Relaxed structures from a DFT study of the Σ25 (710)[001] symmetric tilt grain boundary in bcc W

They can include metastable forms and reference structures, such as a clean host or a free molecule. Learned potentials proposed many of the starting structures, and made any amorphous part.

One form of the boundary (W56), relaxed in r2SCAN:
{"group": "Cmcm", "cell": {"a": 3.169, "b": 22.408, "c": 25.528}, "sites": [["W", "4b", 0, 0.5, 0], ["W", "4c", 0, 0.3183, 0.75], ["W", "4c", 0, 0.3952, 0.25], ["W", "4c", 0, 0.4643, 0.75], ["W", "8f", 0, 0.0394, 0.6888], ["W", "8f", 0, 0.0593, 0.5679], ["W", "8f", 0, 0.0804, 0.0553], ["W", "8f", 0, 0.1016, 0.1849], ["W", "8f", 0, 0.1839, 0.6994], ["W", "8f", 0, 0.2014, 0.5844], ["W", "8f", 0, 0.2193, 0.0369], ["W", "8f", 0, 0.2352, 0.1601], ["W", "8f", 0, 0.3414, 0.6098], ["W", "8f", 0, 0.3598, 0.0143], ["W", "8f", 0, 0.3799, 0.1336], ["W", "8f", 0, 0.4778, 0.6243]]}

The cleaved cell (W56), relaxed in r2SCAN:
56
Lattice="3.169 0 0 -1.5845 11.2041 0 0 0 38.5278" pbc="T T F"
W 2.378 3.333 7.044
W -0.791 6.423 7.443
W -0.791 9.658 7.895
W 0.793 1.635 8.174
W 0.793 4.724 8.632
W 0.793 7.854 9.02
W 0.793 10.985 9.479
W 2.378 2.899 9.999
W -0.791 6.041 10.461
W -0.791 9.195 10.871
W 0.793 1.116 11.325
W 0.793 4.25 11.777
W 0.793 7.396 12.179
W 0.793 10.546 12.638
W 2.378 2.467 13.142
W 2.378 5.582 13.571
W -0.791 8.749 13.959
W 0.793 0.699 14.471
W 0.793 3.796 14.945
W 0.793 6.928 15.291
W 0.793 10.126 15.722
W 2.378 2.049 16.342
W 2.378 5.096 16.732
W -0.791 8.296 16.98
W 0.793 0.334 17.629
W 0.793 3.322 18.262
W 0.793 6.481 18.369
W 0.793 9.731 18.658
W 2.378 1.531 19.95
W 2.378 4.793 19.939
W -0.791 7.94 19.939
W 0.793 9.72 21.228
W 0.793 6.474 21.492
W 0.793 3.314 21.59
W 0.793 0.332 22.227
W -0.791 8.283 22.907
W 2.378 5.092 23.152
W 2.378 2.041 23.53
W 0.793 10.113 24.155
W 0.793 6.913 24.565
W 0.793 3.783 24.905
W 0.793 0.686 25.382
W -0.791 8.734 25.934
W 2.378 5.577 26.329
W 2.378 2.454 26.73
W 0.793 10.522 27.225
W 0.793 7.38 27.659
W 0.793 4.233 28.049
W 0.793 1.103 28.524
W -0.791 9.178 29.066
W -0.791 6.041 29.5
W 2.378 2.918 29.886
W 0.793 11.042 30.357
W 0.793 7.84 30.633
W 0.793 4.608 31.075
W 0.793 1.535 31.484

The cleaved cell (W56), relaxed in r2SCAN:
56
Lattice="3.169 0 0 -1.5845 11.2041 0 0 0 38.5278" pbc="T T F"
W 0.821 4.662 6.845
W 0.821 10.984 7.667
W 2.406 2.942 7.963
W -0.763 6.022 8.381
W -0.763 9.257 8.78
W 0.821 1.139 9.273
W 0.821 4.261 9.747
W 0.821 7.414 10.095
W 0.821 10.543 10.607
W 2.406 2.466 11.102
W -0.763 5.602 11.502
W -0.763 8.744 11.887
W 0.821 0.703 12.436
W 0.821 3.81 12.898
W 0.821 6.936 13.24
W 0.821 10.131 13.669
W 2.406 2.061 14.286
W 2.406 5.11 14.669
W -0.763 8.298 14.911
W 0.821 0.352 15.581
W 0.821 3.341 16.21
W 0.821 6.495 16.316
W 0.821 9.743 16.59
W 2.406 1.548 17.871
W 2.406 4.81 17.879
W -0.763 7.957 17.878
W 0.821 9.748 19.159
W 0.821 6.494 19.438
W 0.821 3.335 19.544
W 0.821 0.352 20.18
W -0.763 8.303 20.84
W 2.406 5.112 21.087
W 2.406 2.065 21.473
W 0.821 10.133 22.086
W 0.821 6.935 22.515
W 0.821 3.811 22.869
W 0.821 0.711 23.34
W -0.763 8.758 23.867
W -0.763 5.597 24.262
W 2.406 2.482 24.673
W 0.821 10.556 25.156
W 0.821 7.402 25.615
W 0.821 4.264 26.045
W 0.821 1.142 26.502
W -0.763 9.201 26.965
W -0.763 6.044 27.397
W 2.406 2.925 27.815
W 0.821 10.992 28.253
W 0.821 7.839 28.732
W 0.821 4.712 29.22
W 0.821 1.592 29.671
W -0.763 9.667 30.099
W -0.763 6.57 30.547
W 2.406 3.389 30.802
W 2.406 0.177 31.261
W 0.821 8.255 31.683
